Relaxed surfaces of Co5Fe4 (I4/mmm)

Miller indices refer to the conventional cell with roughly a = 2.8 Å, c = 25.4 Å. A slab's termination, or an adsorbate's site, needn't be the most stable one. Unless it was free, the lattice is the bulk crystal's, which may come from another functional.

A (110) slab (25 Co and 20 Fe atoms, net moment 100 μB), relaxed in RPBE:
45
Lattice="4.0592 0 0 -2.0296 12.8991 0 0 0 22.2583" pbc="T T F"
Fe 2.03 1.439 7.041
Fe 2.03 4.307 7.045
Fe 0 8.593 7.045
Fe 0 11.46 7.041
Co 0 0 7.176
Co 0 2.873 7.176
Co 0 5.736 7.182
Co 2.03 7.163 7.182
Co 2.03 10.026 7.176
Co 2.03 0 9.092
Fe 0 1.436 9.085
Co 2.03 2.859 9.091
Fe 0 4.311 9.097
Co 2.03 5.687 9.089
Co 0 7.212 9.089
Fe 2.03 8.588 9.097
Co 0 10.04 9.091
Fe 2.03 11.463 9.085
Co 0 0 11.129
Fe 2.03 1.436 11.129
Co 0 2.86 11.129
Fe 2.03 4.314 11.129
Co 0 5.711 11.129
Co 2.03 7.188 11.129
Fe 0 8.585 11.129
Co 2.03 10.039 11.129
Fe 0 11.463 11.129
Co 2.03 0 13.166
Fe 0 1.436 13.174
Co 2.03 2.859 13.167
Fe 0 4.311 13.161
Co 2.03 5.687 13.169
Co 0 7.212 13.169
Fe 2.03 8.588 13.161
Co 0 10.04 13.167
Fe 2.03 11.463 13.174
Co 0 0 15.083
Co 0 2.873 15.082
Co 0 5.736 15.076
Co 2.03 7.163 15.076
Co 2.03 10.026 15.082
Fe 2.03 1.439 15.217
Fe 2.03 4.307 15.214
Fe 0 8.593 15.214
Fe 0 11.46 15.217

A (110) slab with O added as an adsorbate (50 Co, 40 Fe and 1 O atoms, net moment 200 μB), relaxed in RPBE with the first 54 atoms held:
91
Lattice="8.1183 0 0 -2.0296 12.8991 0 0 0 22.2583" pbc="T T F"
Fe 2.03 1.439 5.791
Fe 6.089 1.439 5.791
Fe 2.03 4.307 5.795
Fe 6.089 4.307 5.795
Fe 0 8.593 5.795
Fe 4.059 8.593 5.795
Fe 0 11.46 5.791
Fe 4.059 11.46 5.791
Co 0 0 5.926
Co 4.059 0 5.926
Co 0 2.873 5.926
Co 4.059 2.873 5.926
Co 0 5.736 5.932
Co 4.059 5.736 5.932
Co 2.03 7.163 5.932
Co 6.089 7.163 5.932
Co 2.03 10.026 5.926
Co 6.089 10.026 5.926
Co 2.03 0 7.842
Co 6.089 0 7.842
Fe 0 1.436 7.835
Fe 4.059 1.436 7.835
Co 2.03 2.859 7.841
Co 6.089 2.859 7.841
Fe 0 4.311 7.847
Fe 4.059 4.311 7.847
Co 2.03 5.687 7.839
Co 6.089 5.687 7.839
Co 0 7.212 7.839
Co 4.059 7.212 7.839
Fe 2.03 8.588 7.847
Fe 6.089 8.588 7.847
Co 0 10.04 7.841
Co 4.059 10.04 7.841
Fe 2.03 11.463 7.835
Fe 6.089 11.463 7.835
Co 0 0 9.879
Co 4.059 0 9.879
Fe 2.03 1.436 9.879
Fe 6.089 1.436 9.879
Co 0 2.86 9.879
Co 4.059 2.86 9.879
Fe 2.03 4.314 9.879
Fe 6.089 4.314 9.879
Co 0 5.711 9.879
Co 4.059 5.711 9.879
Co 2.03 7.188 9.879
Co 6.089 7.188 9.879
Fe 0 8.585 9.879
Fe 4.059 8.585 9.879
Co 2.03 10.039 9.879
Co 6.089 10.039 9.879
Fe 0 11.463 9.879
Fe 4.059 11.463 9.879
Co 2.03 0 11.898
Co 6.089 0 11.933
Fe 0.006 1.43 11.938
Fe 4.053 1.43 11.938
Co 2.03 2.871 11.911
Co 6.089 2.862 11.917
Fe -0.001 4.315 11.906
Fe 4.061 4.316 11.905
Co 2.029 5.691 11.912
Co 6.089 5.687 11.916
Co 0 7.208 11.912
Co 4.059 7.212 11.916
Fe 2.031 8.584 11.906
Fe 6.087 8.583 11.905
Co 0 10.028 11.911
Co 4.059 10.037 11.917
Fe 2.023 11.469 11.938
Fe 6.095 11.469 11.938
Co -0.008 2.898 13.821
Co 4.066 2.897 13.82
Co -0.005 5.742 13.824
Co 4.064 5.735 13.825
Co 2.034 7.158 13.824
Co 6.084 7.164 13.825
Co 2.037 10.002 13.821
Co 6.082 10.002 13.82
Co 0.005 0 13.899
Co 4.054 0 13.899
Fe 6.089 1.44 13.962
Fe 2.03 1.548 14.002
Fe 2.029 4.329 13.953
Fe 6.09 4.32 13.967
Fe 0 8.57 13.953
Fe 4.058 8.579 13.967
Fe 0 11.351 14.002
Fe 4.058 11.459 13.962
O 2.03 0 15.056

A (110) slab with O added as an adsorbate (50 Co, 40 Fe and 1 O atoms, net moment 199.8 μB), relaxed in RPBE with the first 54 atoms held:
91
Lattice="8.1183 0 0 -2.0296 12.8991 0 0 0 22.2583" pbc="T T F"
Fe 2.03 1.439 5.791
Fe 6.089 1.439 5.791
Fe 2.03 4.307 5.795
Fe 6.089 4.307 5.795
Fe 0 8.593 5.795
Fe 4.059 8.593 5.795
Fe 0 11.46 5.791
Fe 4.059 11.46 5.791
Co 0 0 5.926
Co 4.059 0 5.926
Co 0 2.873 5.926
Co 4.059 2.873 5.926
Co 0 5.736 5.932
Co 4.059 5.736 5.932
Co 2.03 7.163 5.932
Co 6.089 7.163 5.932
Co 2.03 10.026 5.926
Co 6.089 10.026 5.926
Co 2.03 0 7.842
Co 6.089 0 7.842
Fe 0 1.436 7.835
Fe 4.059 1.436 7.835
Co 2.03 2.859 7.841
Co 6.089 2.859 7.841
Fe 0 4.311 7.847
Fe 4.059 4.311 7.847
Co 2.03 5.687 7.839
Co 6.089 5.687 7.839
Co 0 7.212 7.839
Co 4.059 7.212 7.839
Fe 2.03 8.588 7.847
Fe 6.089 8.588 7.847
Co 0 10.04 7.841
Co 4.059 10.04 7.841
Fe 2.03 11.463 7.835
Fe 6.089 11.463 7.835
Co 0 0 9.879
Co 4.059 0 9.879
Fe 2.03 1.436 9.879
Fe 6.089 1.436 9.879
Co 0 2.86 9.879
Co 4.059 2.86 9.879
Fe 2.03 4.314 9.879
Fe 6.089 4.314 9.879
Co 0 5.711 9.879
Co 4.059 5.711 9.879
Co 2.03 7.188 9.879
Co 6.089 7.188 9.879
Fe 0 8.585 9.879
Fe 4.059 8.585 9.879
Co 2.03 10.039 9.879
Co 6.089 10.039 9.879
Fe 0 11.463 9.879
Fe 4.059 11.463 9.879
Co 2.035 0 11.912
Co 6.09 0 11.917
Fe 0.004 1.427 11.939
Fe 4.053 1.442 11.917
Co 2.032 2.858 11.922
Co 6.088 2.864 11.914
Fe 0.001 4.313 11.905
Fe 4.058 4.314 11.909
Co 2.028 5.689 11.914
Co 6.086 5.688 11.916
Co -0.001 7.21 11.916
Co 4.057 7.212 11.915
Fe 2.028 8.588 11.91
Fe 6.09 8.584 11.905
Co 0.001 10.042 11.923
Co 4.059 10.035 11.914
Fe 2.023 11.457 11.918
Fe 6.093 11.472 11.938
Co 4.124 0 13.81
Co -0.007 2.908 13.814
Co 4.048 2.878 13.824
Co -0.004 5.738 13.823
Co 4.06 5.739 13.826
Co 2.029 7.158 13.824
Co 6.086 7.164 13.825
Co 2.018 10.021 13.825
Co 6.081 9.992 13.813
Co 6.018 12.898 13.896
Fe 2.026 1.473 14.041
Fe 6.087 1.46 13.956
Fe 2.031 4.314 13.955
Fe 6.08 4.316 13.963
Fe 0.001 8.584 13.956
Fe 4.049 8.585 13.963
Fe -0.007 11.427 14.044
Fe 4.055 11.44 13.956
O 1.45 0.003 15.091

A (110) slab (50 Co and 40 Fe atoms, net moment 199.7 μB), relaxed in RPBE with the first 54 atoms held:
90
Lattice="8.1183 0 0 -2.0296 12.8991 0 0 0 22.2583" pbc="T T F"
Fe 2.03 1.439 5.791
Fe 6.089 1.439 5.791
Fe 2.03 4.307 5.795
Fe 6.089 4.307 5.795
Fe 0 8.593 5.795
Fe 4.059 8.593 5.795
Fe 0 11.46 5.791
Fe 4.059 11.46 5.791
Co 0 0 5.926
Co 4.059 0 5.926
Co 0 2.873 5.926
Co 4.059 2.873 5.926
Co 0 5.736 5.932
Co 4.059 5.736 5.932
Co 2.03 7.163 5.932
Co 6.089 7.163 5.932
Co 2.03 10.026 5.926
Co 6.089 10.026 5.926
Co 2.03 0 7.842
Co 6.089 0 7.842
Fe 0 1.436 7.835
Fe 4.059 1.436 7.835
Co 2.03 2.859 7.841
Co 6.089 2.859 7.841
Fe 0 4.311 7.847
Fe 4.059 4.311 7.847
Co 2.03 5.687 7.839
Co 6.089 5.687 7.839
Co 0 7.212 7.839
Co 4.059 7.212 7.839
Fe 2.03 8.588 7.847
Fe 6.089 8.588 7.847
Co 0 10.04 7.841
Co 4.059 10.04 7.841
Fe 2.03 11.463 7.835
Fe 6.089 11.463 7.835
Co 0 0 9.879
Co 4.059 0 9.879
Fe 2.03 1.436 9.879
Fe 6.089 1.436 9.879
Co 0 2.86 9.879
Co 4.059 2.86 9.879
Fe 2.03 4.314 9.879
Fe 6.089 4.314 9.879
Co 0 5.711 9.879
Co 4.059 5.711 9.879
Co 2.03 7.188 9.879
Co 6.089 7.188 9.879
Fe 0 8.585 9.879
Fe 4.059 8.585 9.879
Co 2.03 10.039 9.879
Co 6.089 10.039 9.879
Fe 0 11.463 9.879
Fe 4.059 11.463 9.879
Co 2.029 0 11.916
Co 6.088 0 11.917
Fe -0.001 1.436 11.924
Fe 4.059 1.436 11.924
Co 2.029 2.858 11.917
Co 6.088 2.86 11.917
Fe 0 4.311 11.912
Fe 4.058 4.311 11.911
Co 2.029 5.686 11.919
Co 6.087 5.686 11.918
Co -0.001 7.213 11.919
Co 4.059 7.214 11.919
Fe 2.029 8.588 11.911
Fe 6.088 8.588 11.912
Co -0.001 10.041 11.917
Co 4.059 10.04 11.917
Fe 2.029 11.463 11.924
Fe 6.088 11.463 11.923
Co 0 0 13.831
Co 4.056 0 13.832
Co -0.002 2.872 13.831
Co 4.058 2.874 13.831
Co 0 5.737 13.826
Co 4.057 5.736 13.825
Co 2.029 7.164 13.826
Co 6.087 7.161 13.825
Co 2.028 10.025 13.831
Co 6.088 10.027 13.831
Fe 2.029 1.439 13.968
Fe 6.087 1.439 13.966
Fe 2.028 4.305 13.964
Fe 6.088 4.307 13.964
Fe -0.002 8.593 13.964
Fe 4.059 8.593 13.964
Fe -0.001 11.46 13.968
Fe 4.057 11.46 13.966
